Relaxed crystal structures

LaTh3 (Pm-3m), relaxed in r2SCAN:
{"group": "Pm-3m", "cell": {"a": 5.074}, "sites": [["La", "1a", 0, 0, 0], ["Th", "3c", 0, 0.5, 0.5]]}

LaSn (Pm-3m), no spin, relaxed in r2SCAN:
{"group": "Pm-3m", "cell": {"a": 3.972}, "sites": [["La", "1a", 0, 0, 0], ["Sn", "1b", 0.5, 0.5, 0.5]]}

La3In (Pm-3m), no spin, relaxed in r2SCAN:
{"group": "Pm-3m", "cell": {"a": 5.073}, "sites": [["In", "1a", 0, 0, 0], ["La", "3c", 0, 0.5, 0.5]]}

LaHg (Pm-3m), no spin, relaxed in r2SCAN:
{"group": "Pm-3m", "cell": {"a": 3.898}, "sites": [["La", "1a", 0, 0, 0], ["Hg", "1b", 0.5, 0.5, 0.5]]}

LaY3 (Pm-3m), relaxed in r2SCAN:
{"group": "Pm-3m", "cell": {"a": 5.165}, "sites": [["La", "1a", 0, 0, 0], ["Y", "3c", 0, 0.5, 0.5]]}

LaY3 (Pm-3m), no spin, relaxed in r2SCAN:
{"group": "Pm-3m", "cell": {"a": 5.16}, "sites": [["La", "1a", 0, 0, 0], ["Y", "3c", 0, 0.5, 0.5]]}
